Relaxed structures: MgGe2O5

In MgGe2O5, a fraction x of the Mg atoms was replaced by Zn. Every composition used one cell of 16 atoms with 2 of these sites, and the atoms and the lattice relaxed.

MgGe2O5 (C2/c), relaxed in PBEsol (VASP):
{"group": "C2/c", "cell": {"a": 7.175, "b": 8.226, "c": 6.991, "beta": 118.6}, "sites": [["Ge", "4a", 0, 0, 0], ["Ge", "4e", 0, 0.3512, 0.25], ["Mg", "4e", 0, 0.304, 0.75], ["O", "4e", 0, 0.0649, 0.75], ["O", "8f", 0.0074, 0.2343, 0.0434], ["O", "8f", 0.1984, 0.4963, 0.8531]]}

MgGe2O5 (C2/c), relaxed in N12 (VASP):
{"group": "C2/c", "cell": {"a": 7.144, "b": 8.14, "c": 6.936, "beta": 118.66}, "sites": [["Ge", "4a", 0, 0, 0], ["Ge", "4e", 0, 0.3524, 0.25], ["Mg", "4e", 0, 0.3034, 0.75], ["O", "4e", 0, 0.0648, 0.75], ["O", "8f", 0.0048, 0.2348, 0.0428], ["O", "8f", 0.1984, 0.4954, 0.8515]]}

MgZnGe4O10 (C2), relaxed in PBEsol (VASP):
{"group": "C2", "cell": {"a": 7.207, "b": 8.19, "c": 7.036, "beta": 118.99}, "sites": [["Ge", "2a", 0, 0.3512, 0], ["Ge", "2b", 0, 0.6494, 0.5], ["Ge", "4c", 0.0018, 0.0001, 0.7518], ["Mg", "2a", 0, 0.6967, 0], ["O", "2a", 0, 0.9353, 0], ["O", "2b", 0, 0.0663, 0.5], ["O", "4c", 0.0003, 0.766, 0.7097], ["O", "4c", 0.0062, 0.2327, 0.7957], ["O", "4c", 0.198, 0.5046, 0.1018], ["O", "4c", 0.1988, 0.4955, 0.5999], ["Zn", "2b", 0, 0.3036, 0.5]]}

MgZnGe4O10 (C2), relaxed in r2SCAN (VASP):
{"group": "C2", "cell": {"a": 7.202, "b": 8.161, "c": 7.026, "beta": 118.98}, "sites": [["Ge", "2a", 0, 0.3521, 0], ["Ge", "2b", 0, 0.649, 0.5], ["Ge", "4c", 0.0013, 0, 0.7516], ["Mg", "2a", 0, 0.697, 0], ["O", "2a", 0, 0.9361, 0], ["O", "2b", 0, 0.0642, 0.5], ["O", "4c", 0.0003, 0.7658, 0.2909], ["O", "4c", 0.005, 0.2329, 0.7958], ["O", "4c", 0.1986, 0.5048, 0.1016], ["O", "4c", 0.1993, 0.496, 0.6003], ["Zn", "2b", 0, 0.3028, 0.5]]}

MgZnGe4O10 (C2), relaxed in N12 (VASP):
{"group": "C2", "cell": {"a": 7.17, "b": 8.127, "c": 6.979, "beta": 118.93}, "sites": [["Ge", "2a", 0, 0.352, 0], ["Ge", "2b", 0, 0.6494, 0.5], ["Ge", "4c", 0.0013, 0.9999, 0.7517], ["Mg", "2a", 0, 0.6966, 0], ["O", "2a", 0, 0.9346, 0], ["O", "2b", 0, 0.0646, 0.5], ["O", "4c", 0.0002, 0.766, 0.291], ["O", "4c", 0.0053, 0.2325, 0.7964], ["O", "4c", 0.1979, 0.5046, 0.101], ["O", "4c", 0.1988, 0.4968, 0.6002], ["Zn", "2b", 0, 0.3033, 0.5]]}

ZnGe2O5 (C2/c), relaxed in PBEsol (VASP):
{"group": "C2/c", "cell": {"a": 7.241, "b": 8.146, "c": 7.096, "beta": 119.46}, "sites": [["Ge", "4a", 0, 0, 0], ["Ge", "4e", 0, 0.3504, 0.75], ["O", "4e", 0, 0.0664, 0.25], ["O", "8f", 0.0025, 0.2322, 0.9576], ["O", "8f", 0.1983, 0.4944, 0.3483], ["Zn", "4e", 0, 0.3028, 0.25]]}

ZnGe2O5 (C2/c), relaxed in r2SCAN (VASP):
{"group": "C2/c", "cell": {"a": 7.228, "b": 8.133, "c": 7.081, "beta": 119.37}, "sites": [["Ge", "4a", 0, 0, 0], ["Ge", "4e", 0, 0.3508, 0.75], ["O", "4e", 0, 0.0648, 0.25], ["O", "8f", 0.0008, 0.2322, 0.9562], ["O", "8f", 0.1989, 0.4953, 0.3492], ["Zn", "4e", 0, 0.3023, 0.25]]}

ZnGe2O5 (C2/c), relaxed in N12 (VASP):
{"group": "C2/c", "cell": {"a": 7.198, "b": 8.107, "c": 7.031, "beta": 119.23}, "sites": [["Ge", "4a", 0, 0, 0], ["Ge", "4e", 0, 0.3502, 0.25], ["O", "4e", 0, 0.0654, 0.75], ["O", "8f", 0.0001, 0.2316, 0.0445], ["O", "8f", 0.1983, 0.4966, 0.8495], ["Zn", "4e", 0, 0.3032, 0.75]]}
